Relaxed crystal structures

PdGeS3 (C2/m), relaxed in rev-vdW-DF2:
{"group": "C2/m", "cell": {"a": 14.255, "b": 3.489, "c": 9.06, "beta": 107.02}, "sites": [["Pd", "4i", 0.1146, 0, 0.4721], ["Ge", "4i", 0.4143, 0, 0.1893], ["S", "4i", 0.1299, 0, 0.9736], ["S", "4i", 0.3214, 0, 0.3537], ["S", "4i", 0.4208, 0, 0.7084]]}

Rb2PdGe2S6 (Immm), relaxed in rev-vdW-DF2:
{"group": "Immm", "cell": {"a": 9.522, "b": 6.923, "c": 9.54}, "sites": [["Pd", "2a", 0, 0, 0], ["Ge", "4i", 0, 0, 0.3367], ["S", "8m", 0.1702, 0, 0.1792], ["S", "4h", 0, 0.241, 0.5], ["Rb", "4j", 0.5, 0, 0.2967]]}

Rb6PdGe2S8 (C2/m), relaxed in rev-vdW-DF2:
{"group": "C2/m", "cell": {"a": 12.842, "b": 6.92, "c": 12.18, "beta": 109.26}, "sites": [["Pd", "2a", 0, 0, 0], ["Ge", "4i", 0.1748, 0, 0.2741], ["S", "8j", 0.0939, 0.2338, 0.1407], ["S", "4i", 0.3552, 0, 0.3206], ["S", "4i", 0.1221, 0, 0.4279], ["Rb", "4i", 0.6436, 0, 0.9387], ["Rb", "4i", 0.8634, 0, 0.2912], ["Rb", "4i", 0.6161, 0, 0.403]]}

Rb6PdGe2S8 (P-1), relaxed in rev-vdW-DF2:
{"group": "P-1", "cell": {"a": 7.018, "b": 7.29, "c": 11.496, "alpha": 73.55, "beta": 83.38, "gamma": 64.63}, "sites": [["Rb", "2i", 0.0237, 0.477, 0.3006], ["Rb", "2i", 0.3302, 0.3816, 0.9913], ["Rb", "2i", 0.3898, 0.8171, 0.401], ["Pd", "1a", 0, 0, 0], ["Ge", "2i", 0.2148, 0.9151, 0.7357], ["S", "2i", 0.065, 0.1241, 0.1539], ["S", "2i", 0.1291, 0.1564, 0.5624], ["S", "2i", 0.28, 0.0447, 0.8778], ["S", "2i", 0.4658, 0.6074, 0.7224]]}

Cs6PdGe2S8 (P-1), relaxed in rev-vdW-DF2:
{"group": "P-1", "cell": {"a": 7.232, "b": 7.601, "c": 12.335, "alpha": 72.74, "beta": 76.12, "gamma": 59.83}, "sites": [["Cs", "2i", 0.0723, 0.4371, 0.2936], ["Cs", "2i", 0.3682, 0.3537, 0.958], ["Cs", "2i", 0.4157, 0.819, 0.4003], ["Pd", "1a", 0, 0, 0], ["Ge", "2i", 0.174, 0.938, 0.73], ["S", "2i", 0.1043, 0.0814, 0.1395], ["S", "2i", 0.0822, 0.1775, 0.573], ["S", "2i", 0.2675, 0.0406, 0.8563], ["S", "2i", 0.4198, 0.6312, 0.6943]]}

Na6PdGe2S8 (P-1), relaxed in rev-vdW-DF2:
{"group": "P-1", "cell": {"a": 6.644, "b": 6.555, "c": 10.325, "alpha": 75.92, "beta": 88.33, "gamma": 62.34}, "sites": [["Na", "2i", 0.0329, 0.5233, 0.3009], ["Na", "2i", 0.3204, 0.3943, 0.9915], ["Na", "2i", 0.4209, 0.8252, 0.3902], ["Pd", "1a", 0, 0, 0], ["Ge", "2i", 0.2409, 0.8816, 0.7268], ["S", "2i", 0.058, 0.1548, 0.1731], ["S", "2i", 0.1661, 0.1545, 0.5371], ["S", "2i", 0.2947, 0.0405, 0.8859], ["S", "2i", 0.5304, 0.5206, 0.7499]]}

Rb4Na2PdGe2S8 (P-1), relaxed in rev-vdW-DF2:
{"group": "P-1", "cell": {"a": 7.059, "b": 7.161, "c": 11.116, "alpha": 74.46, "beta": 83.82, "gamma": 58.26}, "sites": [["Na", "2i", 0.082, 0.4713, 0.3173], ["Rb", "2i", 0.351, 0.3655, 0.9954], ["Rb", "2i", 0.4451, 0.7964, 0.4028], ["Pd", "1a", 0, 0, 0], ["Ge", "2i", 0.1812, 0.9451, 0.7208], ["S", "2i", 0.0745, 0.1168, 0.1617], ["S", "2i", 0.0569, 0.2047, 0.5428], ["S", "2i", 0.2099, 0.119, 0.8569], ["S", "2i", 0.49, 0.6178, 0.7225]]}

Rb6PtGe2S8 (P-1), relaxed in rev-vdW-DF2:
{"group": "P-1", "cell": {"a": 7.008, "b": 7.254, "c": 11.524, "alpha": 73.48, "beta": 83.46, "gamma": 65.01}, "sites": [["Rb", "2i", 0.0275, 0.4796, 0.2978], ["Rb", "2i", 0.3283, 0.385, 0.9899], ["Rb", "2i", 0.3895, 0.8161, 0.4022], ["Pt", "1a", 0, 0, 0], ["Ge", "2i", 0.2142, 0.9159, 0.7337], ["S", "2i", 0.0674, 0.1203, 0.1542], ["S", "2i", 0.1298, 0.1591, 0.5612], ["S", "2i", 0.2812, 0.041, 0.8784], ["S", "2i", 0.461, 0.6074, 0.7199]]}

Rb6PtGe2O2S6 (P-1), relaxed in rev-vdW-DF2:
{"group": "P-1", "cell": {"a": 7.476, "b": 6.754, "c": 10.733, "alpha": 72.05, "beta": 83.46, "gamma": 64.94}, "sites": [["Rb", "2i", 0.039, 0.4797, 0.3328], ["Rb", "2i", 0.3052, 0.4083, 1.0075], ["Rb", "2i", 0.4251, 0.8512, 0.3961], ["Pt", "1a", 0, 0, 0], ["Ge", "2i", 0.2251, 0.9269, 0.7168], ["S", "2i", 0.0543, 0.101, 0.1798], ["O", "2i", 0.1868, 0.1376, 0.567], ["S", "2i", 0.276, 0.0413, 0.8852], ["S", "2i", 0.4728, 0.5973, 0.7147]]}

Rb6PtGe2O2S6 (P-1), relaxed in rev-vdW-DF2:
{"group": "P-1", "cell": {"a": 7.017, "b": 7.111, "c": 11.451, "alpha": 71.54, "beta": 75.83, "gamma": 56}, "sites": [["Rb", "2i", 0.1781, 0.4611, 0.2679], ["Rb", "2i", 0.3597, 0.3647, 0.9201], ["Rb", "2i", 0.4622, 0.7623, 0.4091], ["Pt", "1a", 0, 0, 0], ["Ge", "2i", 0.1878, 0.9039, 0.7078], ["S", "2i", 0.1103, 0.0894, 0.146], ["S", "2i", 0.0806, 0.1943, 0.5463], ["S", "2i", 0.3078, -0.0228, 0.8518], ["O", "2i", 0.3947, 0.6271, 0.6814]]}

Rb6PtGe2O2S6 (P-1), relaxed in r2SCAN:
{"group": "P-1", "cell": {"a": 7.649, "b": 6.795, "c": 10.712, "alpha": 72, "beta": 82.95, "gamma": 64.48}, "sites": [["Rb", "2i", 0.0467, 0.4797, 0.334], ["Rb", "2i", 0.3079, 0.4056, 0.0072], ["Rb", "2i", 0.4276, 0.8544, 0.3934], ["Pt", "1a", 0, 0, 0], ["Ge", "2i", 0.2256, 0.9295, 0.7182], ["S", "2i", 0.0465, 0.1011, 0.1811], ["O", "2i", 0.1892, 0.1385, 0.5695], ["S", "2i", 0.2697, 0.0431, 0.8864], ["S", "2i", 0.4711, 0.6059, 0.7141]]}

Rb6PtGe2O2S6 (P21/c), relaxed in rev-vdW-DF2:
{"group": "P2_1/a", "cell": {"a": 11.915, "b": 6.973, "c": 11.498, "beta": 107.94}, "sites": [["Pt", "2a", 0, 0, 0], ["Ge", "4e", 0.1955, 0.9897, 0.2875], ["S", "4e", 0.1171, 0.2242, 0.1416], ["S", "4e", 0.0939, 0.7654, 0.1453], ["S", "4e", 0.1283, 1.0013, 0.444], ["O", "4e", 0.3475, 0.9624, 0.3195], ["Rb", "4e", 0.3648, 0.5481, 0.2699], ["Rb", "4e", 0.1413, 0.5217, 0.919], ["Rb", "4e", 0.0916, 0.4878, 0.407]]}
